Relaxed structures: amorphous Fe72B16Cr6Si6

A learned potential made each cell by melting and quenching, and DFT then relaxed it at 0 K.

A cell of the glass, with its volume free (16 B, 6 Cr, 72 Fe and 6 Si atoms), relaxed in r2SCAN:
100
Lattice="10.2769 0 0 0 10.2769 0 0 0 10.2769" pbc="T T T"
Fe 0.806 8.251 0.169
Fe 8.386 2.721 0.363
Fe 6.924 9.001 0.452
Fe 5.97 2.082 0.638
Fe 10.211 0.63 0.689
Fe 6.593 4.402 0.792
Fe 2.323 4.055 0.906
Fe 4.581 5.661 0.937
Fe 2.581 6.945 1.15
Fe 2.151 9.807 1.178
Fe 4.612 9.876 1.337
Cr 3.642 1.816 1.352
B 4.822 3.682 1.521
Cr 9.312 8.845 1.526
Fe 7.617 0.734 1.723
Fe 0.063 3.828 1.701
Fe 10.109 6.389 1.746
Fe 7.702 6.853 1.776
Fe 5.467 7.646 2.017
B 9.39 1.892 2.05
Fe 1.264 1.731 2.427
B 1.178 7.986 2.366
Si 8.183 4.586 2.517
B 3.967 6.309 2.812
B 3.21 0.118 2.856
Fe 5.767 2.532 2.989
Fe 3.535 4.086 3.047
Fe 1.756 5.881 3.079
Fe 3.259 8.275 3.068
Si 7.323 8.913 3.104
Fe 5.768 5.163 3.241
Fe 1.302 9.814 3.442
Fe 5.264 10.053 3.445
Fe 9.402 0.357 3.485
Fe 9.566 8.008 3.673
Fe 3.273 1.86 3.929
Fe 9.457 2.799 3.858
Si 1.368 3.623 3.897
Fe 7.223 1.071 4.113
Fe 9.796 5.397 4.229
Fe 7.605 6.55 4.193
Fe 5.289 7.691 4.377
Fe 1.479 7.696 4.591
B 5.157 1.299 4.743
Fe 7.45 3.818 4.757
Fe 3.606 5.81 4.773
Si 4.909 3.482 4.972
B 0.052 9.418 5.09
Fe 3.319 9.862 5.056
Fe 1.153 1.259 5.205
Fe 8.152 9.482 5.388
Fe 9.017 1.64 5.921
Fe 2.641 3.704 5.891
Fe 5.587 9.767 5.927
Fe 0.096 3.824 6.011
Fe 5.682 5.586 5.999
Fe 9.58 7.465 6.008
Cr 6.538 1.878 6.23
Fe 3.865 1.616 6.326
Cr 1.472 6.025 6.271
Fe 6.891 7.618 6.295
Fe 8.155 5.422 6.416
Fe 3.957 7.611 6.433
Fe 1.703 8.8 6.586
B 6.732 3.854 6.795
B 3.56 5.494 6.893
B 2.189 0.529 6.975
Cr 10.083 10.078 7.083
Fe 4.701 3.73 7.382
B 8.465 8.69 7.375
Fe 1.119 2.229 7.544
B 5.369 0.778 7.603
Fe 7.484 0.243 7.735
Fe 8.626 3.319 7.688
Fe 3.773 9.639 7.792
Fe 9.972 5.478 8.035
Fe 0.205 7.815 8.227
Fe 2.321 4.327 8.331
Fe 6.055 8.485 8.284
Fe 2.453 7.029 8.395
Fe 8.054 6.969 8.431
Fe 4.674 6.011 8.518
Fe 3.663 1.697 8.635
Fe 6.48 2.409 8.647
Fe 6.846 4.872 8.596
Fe 9.439 1.385 8.847
Fe 1.492 10.04 8.904
Fe 8.924 9.287 9.358
Si 0.166 3.556 9.458
Fe 5.488 0.226 9.555
Fe 4.355 3.713 9.734
B 7.578 0.798 9.835
B 3.364 0.158 9.942
B 3.09 5.581 9.853
Cr 4.11 8.206 9.937
Fe 0.963 5.753 10.031
B 9.416 7.101 10.023
Fe 1.769 1.884 10.062
Si 6.353 6.733 10.12
Fe 8.709 5.148 10.253

A cell of the glass, with its volume free (16 B, 6 Cr, 72 Fe and 6 Si atoms), relaxed in r2SCAN:
100
Lattice="10.2769 0 0 0 10.2769 0 0 0 10.2769" pbc="T T T"
Fe 7.74 0.289 0.101
Fe 0.25 4.507 0.139
Fe 6.537 8.472 0.091
B 1.028 8.93 0.102
Fe 2.486 0.162 0.203
Si 9.097 8.441 0.239
Fe 3.126 2.643 0.372
Cr 0.858 1.997 0.594
Cr 2.839 5.261 0.611
Fe 0.532 6.8 0.624
Fe 5.055 0.535 0.672
Fe 4.592 7.286 0.799
Fe 7.34 4.292 1.264
B 9.373 1.246 1.358
B 1.545 3.67 1.457
B 9.191 5.553 1.5
Fe 5.099 2.805 1.612
Si 3.555 9.042 1.73
Fe 9.51 3.377 1.988
Fe 7.152 6.947 2.025
Fe 7.342 1.78 2.054
Fe 5.188 5.371 2.121
Fe 8.65 9.739 2.07
Fe 0.779 10.235 2.102
Fe 3.104 1.161 2.337
Fe 6.139 9.378 2.284
Fe 9.502 7.506 2.549
Fe 0.758 5.221 2.6
Fe 3.25 4.013 2.709
Fe 2.804 6.608 2.728
Cr 1.257 2.543 3.23
Fe 5.369 1.106 3.404
B 8.073 3.23 3.426
Fe 8.394 5.284 3.417
Fe 9.318 1.369 3.511
Fe 5.019 7.511 3.495
Si 1.52 8.496 3.541
Fe 6.06 3.629 3.585
B 7.772 8.721 3.565
B 7.474 0.217 3.695
B 6.331 5.893 3.908
Fe 3.557 9.651 3.951
Fe 9.764 9.307 4.437
Fe 3.595 2.425 4.545
Fe 9.871 3.741 4.541
Fe 1.515 0.575 4.65
Cr 0.37 6.68 4.628
Fe 4.478 5.1 4.658
Fe 2.09 4.783 4.783
Fe 7.8 7.197 4.804
Fe 6.053 9.355 4.777
Fe 7.398 1.979 5.031
Fe 2.973 7.139 5.038
B 1.618 2.784 5.345
Fe 7.051 4.668 5.478
B 4.345 8.553 5.498
B 5.321 3.41 5.647
Fe 9.938 1.717 5.838
Fe 8.04 9.965 5.85
Fe 5.236 1.304 5.856
Fe 5.546 6.984 5.896
Si 9.235 5.427 6.034
Fe 1.389 8.711 6.073
Fe 3.432 10.168 6.338
B 3.645 5.846 6.475
Fe 9.39 7.729 6.616
B 7.178 8.125 6.603
Fe 3.416 3.696 6.752
Fe 0.736 3.919 6.752
Fe 2.021 1.585 6.966
Fe 8.501 3.371 7.04
Fe 1.626 6.175 7.076
Cr 5.663 9.556 7.19
Fe 10.045 10.07 7.189
Fe 5.475 4.973 7.25
Fe 7.584 6.229 7.443
Fe 3.438 7.946 7.36
Fe 6.133 2.688 7.496
Fe 7.966 1.086 7.876
Fe 0.113 2.181 8.317
Fe 5.774 7.451 8.324
Fe 9.816 5.273 8.357
Fe 8.046 8.893 8.386
Fe 1.889 9.822 8.36
Fe 4.101 1.458 8.535
Fe 3.695 5.833 8.636
Fe 0.367 7.851 8.605
Fe 2.038 3.79 8.78
Fe 7.406 4.265 8.97
B 6.152 0.098 9.066
B 2.012 1.627 9.09
B 1.463 5.925 9.193
Fe 4.301 9.238 9.263
Fe 4.838 3.874 9.49
Fe 10.053 0.143 9.71
Si 6.369 2.177 9.87
Fe 2.556 7.722 9.875
Cr 8.783 2.583 9.972
Fe 8.392 6.317 10.009
Si 6.056 5.858 10.095

A cell of the glass, with its volume free (16 B, 6 Cr, 72 Fe and 6 Si atoms), relaxed in r2SCAN:
100
Lattice="10.3141 0 0 0 10.3141 0 0 0 10.3141" pbc="T T T"
B 6.745 9.568 0.019
Fe 4.279 0.925 0.051
Fe 6.293 3.114 0.107
Fe 8.732 9.938 0.259
Fe 5.106 6.329 0.39
Cr 0.905 8.419 0.449
Fe 3.849 4.004 0.519
B 8.234 4.057 0.513
Fe 7.094 7.641 0.452
Fe 9.301 2.25 0.68
Fe 2.376 6.122 0.859
Fe 6.606 0.995 1.102
B 0.86 1.873 1.232
Fe 5.083 8.981 1.254
Fe 1.335 3.936 1.509
Fe 0.122 6.076 1.485
Si 2.842 9.638 1.701
B 9.477 4.144 1.755
Fe 7.951 5.722 1.8
Fe 9.134 8.053 1.786
Fe 2.707 1.702 1.901
Fe 0.356 0.113 2.084
Fe 4.998 2.548 2.085
B 4.671 0.493 2.27
Si 5.541 4.827 2.286
Fe 7.533 3.287 2.397
Cr 3.675 7.199 2.44
Cr 7.173 9.261 2.548
Si 8.517 1.031 2.69
Fe 1.357 8.059 2.808
Fe 3.247 3.974 2.898
Fe 5.992 7.118 2.897
Fe 0.095 2.573 3.134
B 10.045 6.93 3.287
Fe 6.269 1.207 3.512
Fe 1.636 5.722 3.624
Fe 9.571 4.859 3.75
Fe 9.723 9.082 3.886
Fe 1.931 10.132 3.864
Fe 8.141 7.252 3.97
Fe 4.798 9.417 3.959
Fe 3.772 1.476 4.087
Fe 6.957 5.093 4.255
Fe 4.17 5.713 4.38
Fe 5.262 3.409 4.57
B 6.572 8.473 4.552
Fe 7.877 2.797 4.709
Fe 9.78 0.972 4.786
Fe 2.939 7.918 4.873
Cr 7.699 10.2 4.903
Fe 2.378 3.87 5.089
Fe 0.406 7.194 5.197
Si 1.69 1.623 5.315
B 0.555 5.125 5.576
Fe 5.855 6.834 5.558
Fe 10.171 3.252 5.711
Fe 5.748 1.063 5.788
Fe 8.807 5.856 5.772
Fe 0.745 9.643 5.966
Fe 8.013 8.189 6.198
Fe 3.243 9.974 6.159
Fe 2.338 6.022 6.286
Si 3.817 2.411 6.379
Fe 5.612 9.066 6.495
B 0.197 1.349 6.705
Fe 4.488 4.82 6.684
B 1.718 7.952 6.679
Cr 8.227 1.919 6.84
Fe 7.145 4.747 6.905
B 7.366 10.15 7.028
Fe 10.015 7.631 7.434
Fe 5.973 2.761 7.489
Fe 3.636 7.733 7.506
Cr 1.813 4.029 7.587
Fe 9.692 5.073 7.745
B 8.161 6.617 7.736
Fe 9.397 10.283 7.716
Fe 2.136 1.109 7.875
Fe 4.71 0.816 7.98
Fe 6.022 6.836 8.012
Fe 10.288 2.521 8.337
Fe 1.53 9.097 8.337
B 3.411 9.718 8.533
Fe 7.751 8.629 8.562
Fe 3.852 3.032 8.69
Fe 3.531 5.756 8.81
Fe 6.935 0.772 8.903
Fe 8.057 3.252 8.885
Si 5.558 4.661 8.856
Fe 1.286 6.526 8.954
Fe 5.297 8.892 9.083
B 9.884 8.906 9.113
B 8.895 1.295 9.237
Fe 7.575 5.518 9.518
B 2.085 4.559 9.802
Fe 9.284 7.053 9.786
Fe 0.552 0.502 9.882
Fe 1.855 2.514 9.91
Fe 10.233 4.469 9.937
Fe 3.213 8.211 10.028

A cell of the glass, with its volume free (16 B, 6 Cr, 72 Fe and 6 Si atoms), relaxed in r2SCAN:
100
Lattice="10.2995 0 0 0 10.2995 0 0 0 10.2995" pbc="T T T"
B 6.732 0.232 0
Fe 1.171 3.135 0.096
Fe 7.415 4.44 0.275
B 3.808 9.372 0.528
B 3.002 6.421 0.589
Fe 2.06 0.553 0.766
Fe 4.906 0.886 0.763
B 0.316 9.443 0.765
Si 9.205 2.939 0.902
Fe 10.069 7.273 0.93
Fe 5.294 3.473 0.987
Cr 8.384 9.288 0.979
Fe 2.084 8.208 1.26
Fe 1.419 5.379 1.374
Cr 4.691 7.562 1.445
Fe 7.319 1.2 1.792
Fe 6.176 9.218 1.826
Fe 3.037 2.817 1.92
Fe 9.005 5.255 1.948
Fe 4.034 5.321 2.023
Fe 6.456 5.662 1.971
Fe 9.749 0.934 2.168
B 5.554 2.197 2.583
Fe 0.425 3.498 2.647
Fe 3.627 9.849 2.555
Fe 7.585 3.378 2.692
Fe 8.14 7.466 2.748
Fe 0.035 8.843 2.736
B 5.443 0.546 2.852
Fe 1.641 1.038 3.187
Fe 0.261 6.368 3.428
Fe 2.307 4.796 3.467
Fe 2.892 7.424 3.477
B 1.88 9.268 3.515
Fe 5.299 3.891 3.669
Fe 5.71 7.172 3.653
Fe 7.971 9.722 3.715
B 2.034 2.851 3.955
B 9.345 4.506 4.049
Fe 3.978 1.623 4.167
Fe 7.609 5.6 4.195
Fe 6.671 1.389 4.331
Cr 5.394 9.386 4.404
Cr 9.376 2.29 4.468
Si 4.09 5.663 4.502
B 9.345 8.188 4.467
Fe 0.117 10.227 4.682
Si 7.232 3.483 5.033
Fe 0.749 4.158 5.192
Fe 1.111 8.144 5.151
Fe 3.042 9.845 5.189
B 8.499 0.602 5.336
Fe 3.247 3.709 5.445
Fe 7.212 7.811 5.527
Fe 9.515 6.434 5.566
Fe 1.561 1.797 5.69
Fe 4.371 7.492 5.725
Fe 1.987 6.03 5.822
B 4.915 0.571 5.872
Fe 5.438 2.502 6.108
Fe 5.635 4.976 6.109
B 7.496 5.892 6.332
Fe 6.914 0.013 6.368
Fe 8.867 4.224 6.383
Fe 9.147 9.06 6.474
Fe 9.632 1.235 6.902
B 0.337 3.029 6.919
Fe 1.409 9.91 6.915
Fe 3.477 1.511 7.09
B 4.182 3.664 7.123
Fe 4.923 9.216 7.209
Fe 7.466 2.382 7.26
Fe 2.79 7.977 7.323
Si 0.513 7.509 7.38
Fe 0.323 5.102 7.658
Fe 3.695 5.622 7.666
Fe 5.817 6.785 7.75
Fe 8.636 6.688 7.794
Fe 2.206 3.646 7.869
Si 7.269 8.535 7.942
B 10.125 10.108 8.226
Cr 7.356 4.76 8.331
Fe 5.528 1.062 8.419
Fe 1.346 1.414 8.491
Fe 8.067 0.247 8.625
Fe 9.51 3.039 8.732
Fe 5.235 3.531 8.762
Fe 3.419 10.18 8.989
Fe 9.394 8.453 9.231
Fe 1.59 6.407 9.295
Fe 1.367 9.019 9.287
Fe 3.712 7.691 9.433
Si 3.4 2.183 9.671
Fe 5.728 8.918 9.688
Cr 7.207 2.251 9.82
Fe 9.656 5.267 9.878
Fe 9.901 0.816 10.041
Fe 5.24 5.813 9.959
Fe 3.182 4.53 10.061
Fe 7.52 6.918 10.283
